Relaxed surfaces of HfPd6Pb (P4/mmm)

Miller indices refer to the conventional cell with roughly a = 4.0 Å, c = 8.0 Å. A slab's termination, or an adsorbate's site, needn't be the most stable one. Unless it was free, the lattice is the bulk crystal's, which may come from another functional.

A (001) slab (1 Hf, 1 Pb and 6 Pd atoms), relaxed in RPBE with the first 4 atoms held:
8
Lattice="4.0919 0 0 0 4.0919 0 0 0 21.0828" pbc="T T F"
Pd 2.046 0 6.332
Pd 0 2.046 6.332
Hf 0 0 8.21
Pd 2.046 2.046 8.21
Pd 2.046 0 10.201
Pd 0 2.046 10.201
Pd 2.046 2.046 12.193
Pb 0 0 12.461

A (001) slab (1 Hf, 1 Pb and 6 Pd atoms), relaxed in RPBE with the first 4 atoms held:
8
Lattice="4.0919 0 0 0 4.0919 0 0 0 21.0828" pbc="T T F"
Pb 0 0 6.138
Pd 2.046 2.046 6.417
Pd 2.046 0 8.412
Pd 0 2.046 8.412
Hf 0 0 10.445
Pd 2.046 2.046 10.355
Pd 2.046 0 12.277
Pd 0 2.046 12.277

A (001) slab with H added as an adsorbate (1 H, 2 Hf, 2 Pb and 12 Pd atoms), relaxed in RPBE with the first 8 atoms held:
17
Lattice="4.0919 4.0919 0 -4.0919 4.0919 0 0 0 21.0828" pbc="T T F"
Pb 0 0 6.138
Pb 0 4.092 6.138
Pd -2.046 2.046 6.417
Pd 2.046 2.046 6.417
Pd 0 2.046 8.412
Pd -2.046 4.092 8.412
Pd 2.046 4.092 8.412
Pd 0 6.138 8.412
Pd 2.046 2.046 10.341
Hf 0 0 10.414
Pd -2.046 2.046 10.37
Hf 0 4.092 10.414
Pd 0.014 2.046 12.288
Pd -2.046 4.106 12.288
Pd 2.046 4.078 12.288
Pd -0.014 6.138 12.288
H 2.046 2.046 12.601

A (001) slab with H added as an adsorbate (1 H, 2 Hf, 2 Pb and 12 Pd atoms), relaxed in RPBE with the first 8 atoms held:
17
Lattice="4.0919 4.0919 0 -4.0919 4.0919 0 0 0 21.0828" pbc="T T F"
Pd 0 2.046 6.332
Pd -2.046 4.092 6.332
Pd 2.046 4.092 6.332
Pd 0 6.138 6.332
Hf 0 0 8.21
Pd -2.046 2.046 8.21
Pd 2.046 2.046 8.21
Hf 0 4.092 8.21
Pd 0.016 2.046 10.195
Pd -2.045 4.108 10.195
Pd 2.046 4.075 10.199
Pd -0.017 6.138 10.199
Pd -2.044 2.048 12.154
Pd 2.04 2.04 12.346
Pb 0.002 4.093 12.462
Pb 4.089 4.089 12.461
H 2.044 2.044 13.968

A (001) slab with S added as an adsorbate (2 Hf, 2 Pb, 12 Pd and 1 S atoms), relaxed in RPBE with the first 8 atoms held:
17
Lattice="4.0919 4.0919 0 -4.0919 4.0919 0 0 0 21.0828" pbc="T T F"
Pb 0 0 6.138
Pb 0 4.092 6.138
Pd -2.046 2.046 6.417
Pd 2.046 2.046 6.417
Pd 0 2.046 8.412
Pd -2.046 4.092 8.412
Pd 2.046 4.092 8.412
Pd 0 6.138 8.412
Pd 2.046 2.046 10.292
Hf 0 0 10.427
Pd -2.046 2.046 10.381
Hf 0 4.092 10.427
Pd -0.006 2.046 12.338
Pd -2.046 4.086 12.338
Pd 2.046 4.098 12.338
Pd 0.006 6.138 12.338
S 2.046 2.046 13.598
